Relaxed structures from a DFT study of these cases:
- tetrakis(dimethylamido)hafnium adsorbed on a full inhibitor layer of acetic acid (bound by AcOH + OH* → C2H3O2* + H2O; 5.7 per nm²) on wurtzite CoO(0001) with 5.7 bridging OH per nm² (a model of cobalt's native oxide)
- the reaction [C2H3O2]* + Hf(NMe2)4 → NMe2* + [C2H3O2]Hf(NMe2)3* (Hf(NMe2)4 = tetrakis(dimethylamido)hafnium) at a full inhibitor layer of acetic acid (bound by AcOH + OH* → C2H3O2* + H2O; 5.7 per nm²) on wurtzite CoO(0001) with 5.7 bridging OH per nm² (a model of cobalt's native oxide)
- tetrakis(dimethylamido)hafnium adsorbed on a full inhibitor layer of acetic acid (bound by AcOH + OH* → C2H3O2* + H2O; 5.7 per nm²), less one molecule per cell, on wurtzite CoO(0001) with 5.7 bridging OH per nm² (a model of cobalt's native oxide)
- the reaction O-H* + Hf(NMe2)4 → O-Hf(NMe2)3* + HNMe2 (Hf(NMe2)4 = tetrakis(dimethylamido)hafnium) at a full inhibitor layer of acetic acid (bound by AcOH + OH* → C2H3O2* + H2O; 5.7 per nm²), less one molecule per cell, on wurtzite CoO(0001) with 5.7 bridging OH per nm² (a model of cobalt's native oxide)
- the reaction [C2H3O2]* + Hf(NMe2)4 → NMe2* + [C2H3O2]Hf(NMe2)3* (Hf(NMe2)4 = tetrakis(dimethylamido)hafnium) at a full inhibitor layer of acetic acid (bound by AcOH + OH* → C2H3O2* + H2O; 5.7 per nm²), less one molecule per cell, on wurtzite CoO(0001) with 5.7 bridging OH per nm² (a model of cobalt's native oxide)

They can include metastable forms and reference structures, such as a clean host or a free molecule. Learned potentials proposed many of the starting structures, and made any amorphous part.

A slab (C24Co48H56HfN4O64), relaxed in r2SCAN+rVV10 with the first 40 atoms held:
197
Lattice="12.7368 0 0 -6.3684 11.0304 0 0 0 30" pbc="T T F"
H 1.754 0.906 6
H 8.122 0.905 6.001
H 0.161 3.662 6
H 6.529 3.664 6.001
H -1.429 6.42 6.001
H 4.937 6.42 6
H -3.023 9.176 6.001
H 3.343 9.177 6.001
O 1.616 0.841 6.953
O 7.983 0.842 6.953
O 4.662 0.851 7.036
O 11.029 0.853 7.035
O 0.023 3.599 6.952
O 3.07 3.609 7.035
O 6.391 3.6 6.953
O 9.437 3.61 7.036
O -1.568 6.356 6.953
O 1.477 6.366 7.035
O 4.799 6.357 6.953
O 7.845 6.368 7.035
O -3.161 9.113 6.953
O -0.115 9.124 7.035
O 3.206 9.114 6.953
O 6.253 9.125 7.036
Co -0.131 1.685 7.573
Co 6.237 1.686 7.574
Co -1.722 4.443 7.574
Co 4.645 4.444 7.575
Co -3.314 7.199 7.574
Co 3.053 7.201 7.575
Co -4.906 9.958 7.574
Co 1.461 9.959 7.574
Co 3.227 1.888 7.74
Co 9.595 1.89 7.74
Co 1.635 4.645 7.739
Co 8.002 4.647 7.74
Co 0.044 7.403 7.741
Co 6.411 7.405 7.74
Co -1.549 10.16 7.74
Co 4.818 10.162 7.739
O -0.062 1.846 9.534
O 6.331 1.82 9.53
O -1.662 4.606 9.525
O 4.711 4.603 9.549
O 3.121 7.33 9.547
O -3.242 7.352 9.533
O -4.756 10.139 9.515
O 1.602 10.108 9.511
O 3.18 1.85 9.692
O 9.528 1.832 9.683
O 1.565 4.567 9.697
O 7.896 4.584 9.677
O -0.003 7.306 9.677
O 6.293 7.332 9.678
O -1.624 10.092 9.679
O 4.767 10.127 9.675
Co 1.532 0.938 10.194
Co 7.908 0.897 10.216
Co 6.275 3.649 10.219
Co -0.093 3.68 10.215
Co -1.662 6.433 10.21
Co 0.018 9.186 10.213
Co 3.16 9.164 10.209
Co 6.397 9.212 10.22
Co 4.773 0.914 10.321
Co 9.512 3.688 10.3
Co 4.681 6.417 10.287
Co 7.919 6.444 10.293
Co -3.235 9.165 10.263
Co 11.125 0.937 10.351
Co 3.17 3.687 10.375
Co 1.582 6.407 10.376
O 1.522 0.948 12.136
O -1.598 6.444 12.149
O 0.053 9.187 12.145
O 3.278 9.151 12.146
O 6.462 9.245 12.15
O 7.937 0.806 12.154
O 6.285 3.555 12.163
O -0.136 3.687 12.161
O 9.451 3.669 12.25
O 7.865 6.432 12.243
O -3.182 9.102 12.218
O 4.738 0.867 12.281
O 11.052 0.916 12.32
O 4.702 6.413 12.257
O 3.154 3.678 12.36
O 1.557 6.372 12.354
Co -0.054 1.856 12.831
Co -1.693 4.635 12.845
Co 7.825 4.562 12.838
Co 6.286 7.42 12.826
Co -1.563 10.024 12.833
Co 1.67 10.02 12.814
Co -4.702 10.162 12.825
Co 6.383 1.735 12.866
Co 3.123 1.794 12.89
Co 9.43 1.826 12.91
Co 1.473 4.504 12.94
Co 4.802 4.57 12.916
Co -3.214 7.271 12.877
Co -0.038 7.378 12.867
Co 3.144 7.372 12.937
Co 4.849 10.077 12.851
O -2.026 4.921 14.748
O 6.285 7.852 14.729
O -1.346 9.689 14.745
O 1.959 9.877 14.738
O -4.349 10.373 14.731
O 3.091 1.322 14.78
O 6.749 1.727 14.775
O 8.999 1.892 14.808
O 0.004 2.115 14.751
O 1.067 4.099 14.818
O 7.534 4.72 14.759
O 5.291 4.861 14.79
O -3.108 6.899 14.789
O -0.228 7.73 14.781
O 2.991 7.877 14.83
O 5.272 9.865 14.754
C 2.655 0.265 15.319
C 6.428 4.919 15.341
C -2.608 5.876 15.338
C -0.761 8.736 15.332
C 5.924 8.925 15.294
C 2.596 8.962 15.341
C 7.868 1.794 15.363
C 0.43 3.144 15.351
H 2.088 5.399 16.42
H 3.755 5.963 16.428
C 6.29 9.064 16.745
C 2.902 0.101 16.791
H 2.795 2.992 16.801
C 0.11 3.227 16.817
H 4.484 3.432 16.8
C 6.509 5.281 16.796
C -2.682 5.785 16.837
H 6.954 6.277 16.847
C -0.721 8.797 16.833
C 2.899 9.23 16.79
C 7.84 1.726 16.864
H -0.915 3.596 16.892
H 7.338 8.795 16.864
H 3.424 10.183 16.853
H 3.874 0.518 17.045
H 7.858 0.671 17.144
H 9.684 4.799 17.117
C 2.917 5.686 17.076
H -3.523 10.083 17.07
H 6.111 10.076 17.1
H 6.92 2.162 17.25
H -1.675 5.89 17.244
H -3.325 6.56 17.247
H 0.003 8.091 17.231
H 3.504 8.441 17.225
H -1.711 8.536 17.214
H -0.501 9.813 17.158
H 2.14 0.657 17.345
H 0.135 2.232 17.26
H 8.718 2.208 17.29
H 0.777 3.903 17.349
H 7.182 4.595 17.311
H 5.537 5.291 17.281
H 5.696 8.359 17.331
C 3.596 3.375 17.443
H 1.969 9.323 17.351
H 2.602 6.595 17.609
N 3.25 4.644 18.041
H 3.788 2.64 18.229
H 0.388 5.993 18.373
H 6.27 7.3 19.263
C 0.087 6.108 19.417
H -0.382 7.099 19.525
H -0.696 5.361 19.623
H 4.491 9.023 19.704
H 5.975 5.642 19.801
Hf 3.141 5.359 19.928
C 5.8 6.696 20.054
N 4.382 6.964 20.188
N 1.224 5.958 20.292
H 2.062 2.829 20.421
C 4.118 8.349 20.494
H 3.044 8.517 20.597
H 3.426 1.806 20.888
H 6.345 6.902 20.988
C 2.86 2.708 21.167
N 3.705 3.886 21.211
H 4.603 8.66 21.432
C 0.862 6.155 21.682
H 0.476 7.17 21.863
H 5.427 2.926 21.976
H 0.088 5.445 22.013
H 2.375 2.51 22.135
C 4.755 3.771 22.192
H 5.358 4.681 22.215
H 1.732 6.018 22.334
H 4.353 3.61 23.204

A slab (C24Co48H56HfN4O64), relaxed in r2SCAN+rVV10 with the first 40 atoms held:
197
Lattice="12.7368 0 0 -6.3684 11.0304 0 0 0 30" pbc="T T F"
H 1.754 0.906 6
H 8.122 0.905 6.001
H 0.161 3.662 6
H 6.529 3.664 6.001
H -1.429 6.42 6.001
H 4.937 6.42 6
H -3.023 9.176 6.001
H 3.343 9.177 6.001
O 1.616 0.841 6.953
O 7.983 0.842 6.953
O 4.662 0.851 7.036
O 11.029 0.853 7.035
O 0.023 3.599 6.952
O 3.07 3.609 7.035
O 6.391 3.6 6.953
O 9.437 3.61 7.036
O -1.568 6.356 6.953
O 1.477 6.366 7.035
O 4.799 6.357 6.953
O 7.845 6.368 7.035
O -3.161 9.113 6.953
O -0.115 9.124 7.035
O 3.206 9.114 6.953
O 6.253 9.125 7.036
Co -0.131 1.685 7.573
Co 6.237 1.686 7.574
Co -1.722 4.443 7.574
Co 4.645 4.444 7.575
Co -3.314 7.199 7.574
Co 3.053 7.201 7.575
Co -4.906 9.958 7.574
Co 1.461 9.959 7.574
Co 3.227 1.888 7.74
Co 9.595 1.89 7.74
Co 1.635 4.645 7.739
Co 8.002 4.647 7.74
Co 0.044 7.403 7.741
Co 6.411 7.405 7.74
Co -1.549 10.16 7.74
Co 4.818 10.162 7.739
O -0.063 1.845 9.534
O 6.329 1.821 9.531
O -1.668 4.607 9.524
O 4.71 4.607 9.549
O 3.125 7.334 9.546
O -3.247 7.356 9.534
O -4.756 10.14 9.516
O 1.602 10.111 9.511
O 3.18 1.85 9.692
O 9.528 1.833 9.683
O 1.561 4.569 9.695
O 7.892 4.587 9.677
O -0.005 7.31 9.677
O 6.293 7.336 9.679
O -1.627 10.094 9.679
O 4.77 10.129 9.676
Co 1.531 0.939 10.196
Co 7.907 0.899 10.216
Co -0.097 3.68 10.207
Co 6.272 3.65 10.22
Co -1.665 6.435 10.204
Co 0.016 9.191 10.213
Co 3.161 9.168 10.209
Co 6.398 9.214 10.226
Co 4.772 0.913 10.325
Co 9.506 3.689 10.301
Co 4.683 6.42 10.29
Co 7.916 6.446 10.297
Co -3.236 9.167 10.269
Co 11.124 0.938 10.354
Co 3.167 3.689 10.369
Co 1.583 6.412 10.366
O 1.52 0.951 12.139
O -1.6 6.444 12.142
O 0.051 9.193 12.144
O 3.282 9.157 12.146
O 7.937 0.807 12.154
O 6.277 3.556 12.164
O -0.142 3.687 12.151
O 9.437 3.668 12.25
O 7.864 6.433 12.248
O -3.179 9.104 12.225
O 6.467 9.247 12.157
O 4.735 0.863 12.286
O 11.05 0.919 12.324
O 1.563 6.378 12.342
O 4.707 6.416 12.26
O 3.148 3.682 12.352
Co -0.054 1.859 12.834
Co -1.7 4.633 12.831
Co 7.815 4.564 12.847
Co -0.035 7.377 12.848
Co 6.289 7.423 12.838
Co 1.671 10.021 12.812
Co -4.697 10.166 12.832
Co 6.381 1.735 12.862
Co 3.123 1.8 12.887
Co 9.428 1.827 12.916
Co 1.468 4.511 12.922
Co 4.794 4.571 12.918
Co -3.213 7.27 12.878
Co 3.148 7.377 12.935
Co -1.56 10.022 12.852
Co 4.852 10.08 12.856
O -2.049 4.902 14.732
O 6.289 7.858 14.742
O 1.957 9.875 14.736
O -4.332 10.397 14.735
O 3.095 1.353 14.781
O 6.746 1.721 14.771
O 8.995 1.891 14.816
O -0.022 2.153 14.751
O 1.022 4.147 14.796
O 7.5 4.725 14.765
O 5.254 4.835 14.802
O -3.11 6.891 14.789
O -0.228 7.705 14.761
O 3.003 7.882 14.827
O -1.342 9.666 14.763
O 5.283 9.875 14.759
C 2.667 0.293 15.322
C 0.369 3.206 15.333
C -2.62 5.859 15.33
C -0.766 8.696 15.332
C 5.937 8.937 15.301
C 2.601 8.963 15.338
C 7.862 1.785 15.364
C 6.391 4.9 15.351
H 2.067 5.444 16.384
H 3.706 6.053 16.557
C 6.329 9.095 16.744
C 2.914 0.135 16.795
H 2.652 3.067 16.823
C 0.005 3.32 16.787
H 4.341 3.501 16.848
C 6.467 5.247 16.811
C -2.697 5.753 16.826
C -0.74 8.713 16.835
H 7.38 8.828 16.845
C 2.902 9.233 16.787
C 7.822 1.705 16.865
H -1.083 3.327 16.852
H 6.854 6.267 16.869
H 3.402 10.199 16.853
H 3.873 0.577 17.055
H 7.794 0.647 17.134
H 9.648 4.772 17.095
C 2.817 5.75 17.123
H -3.485 10.116 17.073
H 6.159 10.113 17.086
H 6.916 2.171 17.247
H 0.42 4.216 17.242
H -1.687 5.829 17.234
H -3.324 6.536 17.245
H -0.056 7.958 17.218
H -1.746 8.499 17.2
H 3.525 8.454 17.215
H -0.468 9.707 17.192
H 2.134 0.668 17.345
H 8.714 2.149 17.304
H 0.357 2.431 17.313
H 7.181 4.595 17.314
H 5.499 5.194 17.302
H 5.748 8.401 17.355
H 1.969 9.296 17.35
C 3.448 3.436 17.481
H 2.428 6.634 17.64
N 3.102 4.702 18.094
H 3.632 2.685 18.254
H 5.446 6.646 19.14
H -1.037 5.96 19.518
H 1.235 2.703 19.596
H 0.265 8.049 19.572
Hf 2.715 5.09 20.041
H 2.236 1.396 20.232
H -0.326 4.478 20.171
N 0.955 6.148 20.208
C 5.323 6.954 20.18
H 5.23 8.051 20.205
C -0.364 5.564 20.296
C 0.898 7.587 20.347
H 1.897 8.025 20.266
C 1.722 2.331 20.507
H 6.248 6.698 20.72
N 4.17 6.308 20.755
N 2.644 3.316 21.034
H 0.929 2.073 21.224
H -0.845 5.767 21.266
H 0.477 7.891 21.32
H 3.94 1.928 21.961
C 3.951 6.689 22.137
C 3.358 2.832 22.192
H 3.813 7.776 22.247
H 3.045 6.21 22.533
H 4.056 3.591 22.554
H 4.787 6.392 22.787
H 2.677 2.576 23.017

A slab (C24Co48H56HfN4O64), relaxed in r2SCAN+rVV10 with the first 40 atoms held:
197
Lattice="12.7368 0 0 -6.3684 11.0304 0 0 0 30" pbc="T T F"
H 1.754 0.906 6
H 8.122 0.905 6.001
H 0.161 3.662 6
H 6.529 3.664 6.001
H -1.429 6.42 6.001
H 4.937 6.42 6
H -3.023 9.176 6.001
H 3.343 9.177 6.001
O 1.616 0.841 6.953
O 7.983 0.842 6.953
O 4.662 0.851 7.036
O 11.029 0.853 7.035
O 0.023 3.599 6.952
O 3.07 3.609 7.035
O 6.391 3.6 6.953
O 9.437 3.61 7.036
O -1.568 6.356 6.953
O 1.477 6.366 7.035
O 4.799 6.357 6.953
O 7.845 6.368 7.035
O -3.161 9.113 6.953
O -0.115 9.124 7.035
O 3.206 9.114 6.953
O 6.253 9.125 7.036
Co -0.131 1.685 7.573
Co 6.237 1.686 7.574
Co -1.722 4.443 7.574
Co 4.645 4.444 7.575
Co -3.314 7.199 7.574
Co 3.053 7.201 7.575
Co -4.906 9.958 7.574
Co 1.461 9.959 7.574
Co 3.227 1.888 7.74
Co 9.595 1.89 7.74
Co 1.635 4.645 7.739
Co 8.002 4.647 7.74
Co 0.044 7.403 7.741
Co 6.411 7.405 7.74
Co -1.549 10.16 7.74
Co 4.818 10.162 7.739
O -0.056 1.825 9.536
O 6.334 1.798 9.532
O -1.659 4.584 9.528
O -3.237 7.332 9.535
O 3.129 7.31 9.548
O -4.755 10.113 9.518
O 1.602 10.085 9.513
O 4.717 4.58 9.551
O 3.179 1.834 9.693
O 9.529 1.819 9.683
O 1.567 4.554 9.697
O 7.899 4.569 9.678
O -0.005 7.294 9.678
O 6.3 7.319 9.68
O -1.622 10.078 9.681
O 4.766 10.115 9.675
Co 1.537 0.914 10.197
Co 7.912 0.876 10.215
Co 6.281 3.628 10.223
Co -0.087 3.661 10.218
Co -1.657 6.413 10.215
Co 3.163 9.147 10.211
Co 0.015 9.169 10.221
Co 6.393 9.196 10.225
Co 4.771 0.895 10.325
Co 9.512 3.67 10.306
Co 4.689 6.397 10.286
Co 7.922 6.425 10.296
Co -3.23 9.147 10.268
Co 11.124 0.921 10.351
Co 3.17 3.668 10.376
Co 1.582 6.392 10.37
O 1.52 0.934 12.139
O 3.272 9.139 12.148
O 7.935 0.801 12.153
O 6.284 3.55 12.168
O -0.139 3.679 12.162
O -1.605 6.433 12.154
O 7.876 6.417 12.246
O -3.183 9.098 12.224
O 0.051 9.172 12.153
O 6.455 9.227 12.155
O 4.741 0.85 12.285
O 11.054 0.901 12.32
O 9.449 3.654 12.257
O 1.559 6.358 12.348
O 4.703 6.398 12.255
O 3.151 3.658 12.359
Co -0.053 1.846 12.829
Co 6.292 7.4 12.827
Co 1.668 10.014 12.815
Co -4.709 10.147 12.832
Co 6.382 1.728 12.868
Co 3.124 1.776 12.896
Co 9.433 1.811 12.919
Co 1.473 4.494 12.942
Co -1.696 4.622 12.852
Co 4.795 4.556 12.923
Co 7.825 4.553 12.854
Co -3.214 7.267 12.891
Co -0.038 7.36 12.868
Co 3.145 7.356 12.934
Co -1.561 10.01 12.851
Co 4.844 10.065 12.859
O -0.005 2.108 14.75
O 6.272 7.822 14.731
O 1.944 9.867 14.739
O -4.357 10.36 14.738
O 3.092 1.303 14.785
O 6.743 1.72 14.779
O 8.993 1.871 14.817
O 1.061 4.09 14.819
O 7.516 4.712 14.774
O 5.274 4.841 14.799
O -2.04 4.905 14.755
O -3.114 6.886 14.804
O -0.232 7.694 14.784
O 2.976 7.867 14.822
O -1.35 9.653 14.763
O 5.261 9.836 14.763
C 2.651 0.248 15.325
C 0.412 3.141 15.348
C -2.618 5.86 15.348
C -0.767 8.694 15.343
C 5.909 8.892 15.3
C 2.585 8.951 15.336
C 7.861 1.776 15.368
C 6.408 4.902 15.354
H 2.018 5.429 16.438
H 3.693 5.971 16.403
H 4.39 3.437 16.738
C 2.894 0.086 16.798
H 2.7 3.007 16.807
C 0.068 3.233 16.808
C 6.482 5.256 16.812
C -2.7 5.758 16.847
C -0.735 8.736 16.846
C 6.277 9.022 16.751
C 2.897 9.214 16.783
C 7.828 1.696 16.869
H -0.977 3.543 16.861
H 6.939 6.245 16.874
H 7.337 8.794 16.857
H 3.402 10.179 16.85
H 3.855 0.523 17.06
H 7.828 0.638 17.14
H 9.656 4.773 17.116
C 2.867 5.707 17.072
H 6.062 10.02 17.125
H -3.508 10.066 17.072
H -0.03 8.008 17.24
H 3.522 8.435 17.204
H -1.734 8.498 17.217
H -0.491 9.744 17.183
H 2.115 0.62 17.348
H 6.911 2.141 17.254
H 0.144 2.249 17.27
H 8.711 2.161 17.304
H 0.691 3.951 17.335
H 7.145 4.559 17.326
H 5.506 5.278 17.291
H -1.695 5.854 17.262
H -3.342 6.533 17.259
H 5.718 8.282 17.329
C 3.528 3.386 17.416
H 1.969 9.28 17.354
H 2.578 6.616 17.616
N 3.21 4.659 18.024
H 3.739 2.649 18.195
H 0.383 5.786 18.755
H 6.599 7.429 19.376
H 4.659 8.997 19.399
H 5.642 3.618 19.736
C 0.274 6.131 19.785
H -0.075 7.176 19.761
Hf 3.356 5.341 19.918
H 6.387 5.808 20.048
N 4.629 6.966 20.015
C 6.065 6.849 20.146
H 3.118 8.424 20.057
C 4.203 8.342 20.159
H -0.524 5.536 20.256
H 5.154 2.11 20.51
N 1.527 6.005 20.488
C 5.275 3.191 20.679
N 4.028 3.812 21.076
H 6.421 7.211 21.124
H 4.481 8.758 21.142
H 6.067 3.323 21.432
C 1.463 6.508 21.845
H 1.175 7.57 21.876
H 3.293 2.153 22.158
C 3.484 3.23 22.28
H 2.442 6.426 22.337
H 2.536 3.706 22.54
H 0.74 5.95 22.46
H 4.167 3.343 23.137

A slab (C16Co48H32O64), relaxed in r2SCAN+rVV10 with the first 40 atoms held:
160
Lattice="12.7368 0 0 -6.3684 11.0304 0 0 0 25" pbc="T T F"
H 1.754 0.906 6.001
H 8.122 0.905 6.001
H 0.161 3.662 6
H 6.529 3.664 6.001
H -1.429 6.42 6.001
H 4.937 6.42 6.001
H -3.023 9.176 6.001
H 3.343 9.177 6.001
O 1.616 0.841 6.953
O 7.983 0.842 6.953
O 4.662 0.851 7.036
O 11.029 0.853 7.035
O 0.023 3.599 6.952
O 3.07 3.609 7.035
O 6.391 3.6 6.953
O 9.437 3.61 7.036
O -1.568 6.356 6.953
O 1.477 6.366 7.035
O 4.799 6.357 6.953
O 7.845 6.368 7.035
O -3.161 9.113 6.953
O -0.115 9.124 7.035
O 3.206 9.114 6.953
O 6.253 9.125 7.036
Co -0.131 1.685 7.573
Co 6.237 1.686 7.574
Co -1.722 4.443 7.574
Co 4.645 4.444 7.574
Co -3.314 7.199 7.574
Co 3.053 7.201 7.574
Co -4.906 9.958 7.574
Co 1.461 9.959 7.574
Co 3.227 1.888 7.74
Co 9.595 1.89 7.74
Co 1.635 4.645 7.739
Co 8.002 4.647 7.74
Co 0.044 7.403 7.741
Co 6.411 7.405 7.739
Co -1.549 10.16 7.74
Co 4.818 10.162 7.739
O -0.045 1.823 9.536
O 6.352 1.785 9.531
O -1.653 4.583 9.529
O 4.739 4.573 9.543
O -3.231 7.33 9.537
O 3.15 7.315 9.541
O -4.75 10.111 9.522
O 1.61 10.076 9.514
O 3.181 1.811 9.688
O 9.545 1.812 9.69
O 1.566 4.555 9.689
O 7.909 4.565 9.676
O -0.014 7.304 9.673
O 6.319 7.323 9.679
O -1.617 10.065 9.683
O 4.78 10.116 9.679
Co 1.536 0.906 10.217
Co 7.93 0.863 10.224
Co 6.301 3.614 10.22
Co -0.083 3.655 10.217
Co -1.654 6.41 10.222
Co 0.024 9.172 10.24
Co 3.177 9.15 10.215
Co 6.402 9.196 10.242
Co 4.783 0.886 10.315
Co 3.177 3.657 10.328
Co 9.519 3.667 10.309
Co 1.585 6.405 10.332
Co 4.711 6.393 10.266
Co 7.933 6.418 10.305
Co -3.227 9.141 10.276
Co 11.144 0.92 10.368
O 7.965 0.774 12.164
O 1.514 0.936 12.16
O 6.302 3.524 12.161
O -0.134 3.681 12.161
O -1.601 6.435 12.162
O 4.731 6.382 12.231
O -3.189 9.094 12.237
O 3.291 9.139 12.151
O 0.067 9.183 12.174
O 6.463 9.222 12.176
O 4.76 0.85 12.278
O 11.104 0.913 12.346
O 3.151 3.643 12.298
O 9.441 3.662 12.262
O 1.552 6.389 12.298
O 7.881 6.403 12.255
Co -1.691 4.621 12.844
Co 6.303 7.392 12.836
Co -1.559 10.015 12.844
Co 6.411 1.708 12.869
Co 3.14 1.776 12.871
Co 9.461 1.812 12.898
Co -0.025 1.88 12.903
Co 1.498 4.525 12.865
Co 4.79 4.53 12.863
Co 7.814 4.545 12.884
Co -3.211 7.261 12.9
Co 3.168 7.336 12.883
Co -0.035 7.368 12.879
Co 1.697 9.997 12.859
Co 4.854 10.068 12.878
Co -4.705 10.152 12.857
O -2.039 4.86 14.749
O 6.251 7.79 14.746
O 3.071 1.362 14.771
O 6.785 1.648 14.78
O 9.033 1.825 14.796
O 0.101 2.278 14.81
O 1.193 4.251 14.763
O 5.15 4.712 14.761
O 7.401 4.68 14.793
O -3.158 6.816 14.803
O -0.303 7.684 14.793
O 2.926 7.691 14.785
O -1.434 9.635 14.754
O 1.94 9.719 14.783
O 5.193 9.781 14.787
O -4.432 10.445 14.769
C 2.542 0.368 15.341
C 0.559 3.329 15.349
C 6.265 4.786 15.346
C -2.67 5.781 15.341
C -0.892 8.659 15.343
C 5.851 8.842 15.322
C 7.91 1.689 15.357
C 2.48 8.724 15.353
C 2.618 0.316 16.84
C 0.359 3.477 16.831
C 6.257 5.037 16.826
C -2.84 5.615 16.825
C -0.99 8.654 16.844
C 2.626 8.803 16.847
C 6.182 8.961 16.784
C 7.919 1.545 16.853
H 7.238 8.731 16.919
H 9.472 4.63 17.016
H 6.765 5.985 17.007
H 8.258 0.533 17.081
H -0.607 3.063 17.117
H 0.442 4.523 17.117
H -2.026 8.435 17.11
H 3.418 9.524 17.064
H 1.627 0.538 17.243
H 3.335 1.042 17.215
H 5.239 5.079 17.206
H -3.483 6.388 17.238
H -0.752 9.645 17.231
H 5.959 9.96 17.153
H -3.484 10.341 17.16
H 6.924 1.691 17.267
H 8.636 2.237 17.292
H 1.143 2.915 17.344
H 6.821 4.257 17.338
H -1.859 5.651 17.303
H 2.893 7.834 17.263
H -0.342 7.898 17.28
H 5.601 8.223 17.342
H 1.709 9.176 17.299

A slab (C16Co48H32O64), relaxed in r2SCAN+rVV10 with the first 40 atoms held:
160
Lattice="12.7368 0 0 -6.3684 11.0304 0 0 0 25" pbc="T T F"
H 1.754 0.906 6.001
H 8.122 0.905 6.001
H 0.161 3.662 6
H 6.529 3.664 6.001
H -1.429 6.42 6.001
H 4.937 6.42 6.001
H -3.023 9.176 6.001
H 3.343 9.177 6.001
O 1.616 0.841 6.953
O 7.983 0.842 6.953
O 4.662 0.851 7.036
O 11.029 0.853 7.035
O 0.023 3.599 6.952
O 3.07 3.609 7.035
O 6.391 3.6 6.953
O 9.437 3.61 7.036
O -1.568 6.356 6.953
O 1.477 6.366 7.035
O 4.799 6.357 6.953
O 7.845 6.368 7.035
O -3.161 9.113 6.953
O -0.115 9.124 7.035
O 3.206 9.114 6.953
O 6.253 9.125 7.036
Co -0.131 1.685 7.573
Co 6.237 1.686 7.574
Co -1.722 4.443 7.574
Co 4.645 4.444 7.574
Co -3.314 7.199 7.574
Co 3.053 7.201 7.574
Co -4.906 9.958 7.574
Co 1.461 9.959 7.574
Co 3.227 1.888 7.74
Co 9.595 1.89 7.74
Co 1.635 4.645 7.739
Co 8.002 4.647 7.74
Co 0.044 7.403 7.741
Co 6.411 7.405 7.739
Co -1.549 10.16 7.74
Co 4.818 10.162 7.739
O -0.044 1.823 9.536
O 6.351 1.786 9.531
O -1.655 4.582 9.53
O 4.739 4.573 9.543
O -3.232 7.329 9.538
O 3.147 7.317 9.541
O -4.75 10.109 9.522
O 1.612 10.077 9.514
O 3.181 1.808 9.687
O 9.546 1.814 9.691
O 1.564 4.557 9.688
O 7.908 4.566 9.676
O -0.014 7.303 9.673
O 6.319 7.321 9.679
O -1.618 10.066 9.683
O 4.78 10.116 9.679
Co 1.536 0.904 10.217
Co 7.93 0.865 10.221
Co 6.302 3.614 10.22
Co -0.084 3.655 10.216
Co -1.654 6.409 10.221
Co 0.024 9.172 10.236
Co 3.178 9.151 10.217
Co 6.402 9.194 10.244
Co 4.783 0.886 10.317
Co 3.175 3.656 10.321
Co 9.517 3.669 10.313
Co 1.584 6.406 10.335
Co 4.709 6.394 10.265
Co 7.933 6.417 10.307
Co -3.227 9.14 10.276
Co 11.145 0.918 10.368
O 7.963 0.779 12.16
O 1.514 0.932 12.16
O 6.306 3.524 12.162
O -0.135 3.679 12.16
O -1.6 6.434 12.161
O 4.722 6.383 12.228
O -3.186 9.092 12.237
O 3.294 9.14 12.154
O 0.066 9.183 12.17
O 6.463 9.219 12.178
O 4.763 0.853 12.28
O 11.105 0.91 12.346
O 3.143 3.637 12.29
O 9.435 3.668 12.267
O 1.553 6.391 12.303
O 7.88 6.401 12.259
Co 4.783 4.528 12.843
Co -1.69 4.62 12.844
Co 6.299 7.387 12.832
Co -1.558 10.016 12.843
Co 1.696 10.001 12.847
Co 6.413 1.711 12.877
Co 3.139 1.773 12.872
Co 9.462 1.815 12.889
Co -0.024 1.878 12.902
Co 1.496 4.525 12.862
Co 7.809 4.548 12.902
Co -3.21 7.259 12.9
Co 3.165 7.341 12.897
Co -0.035 7.37 12.878
Co -4.704 10.148 12.856
Co 4.857 10.066 12.885
O 5.129 4.683 14.742
O 6.235 7.767 14.742
O 3.08 1.351 14.771
O 6.798 1.64 14.788
O 9.046 1.806 14.788
O 0.123 2.26 14.811
O 1.218 4.23 14.761
O 7.379 4.679 14.814
O -2.027 4.856 14.75
O -3.151 6.81 14.802
O -0.301 7.688 14.792
O 2.923 7.713 14.799
O -1.427 9.642 14.754
O 1.934 9.739 14.771
O 5.21 9.775 14.794
O -4.418 10.431 14.768
C 2.56 0.351 15.34
C 6.233 4.753 15.348
C -2.655 5.78 15.342
C -0.884 8.666 15.343
C 5.857 8.825 15.322
C 7.928 1.662 15.356
C 0.608 3.296 15.352
C 2.474 8.753 15.354
C 2.647 0.298 16.839
C 0.482 3.425 16.844
C 6.159 4.908 16.84
C -2.807 5.625 16.829
C -0.972 8.665 16.844
C 2.619 8.856 16.847
C 6.202 8.932 16.782
C 7.951 1.544 16.854
H 7.25 8.663 16.909
H 9.569 4.619 17.042
H 3.469 9.514 17.046
H 0.255 4.46 17.097
H 5.314 5.546 17.095
H -2.003 8.429 17.117
H 1.693 0.638 17.249
H 3.442 0.948 17.198
H 8.776 0.903 17.158
H 7.002 1.166 17.228
H -0.28 2.752 17.23
H 7.086 5.311 17.239
H -3.486 6.372 17.234
H -0.75 9.661 17.227
H 6.016 9.936 17.155
H -3.563 10.303 17.168
H 8.131 2.537 17.274
H 1.449 3.183 17.292
H 5.976 3.924 17.279
H -1.827 5.729 17.299
H -0.308 7.922 17.279
H 2.808 7.88 17.288
H 5.603 8.211 17.343
H 1.737 9.319 17.285
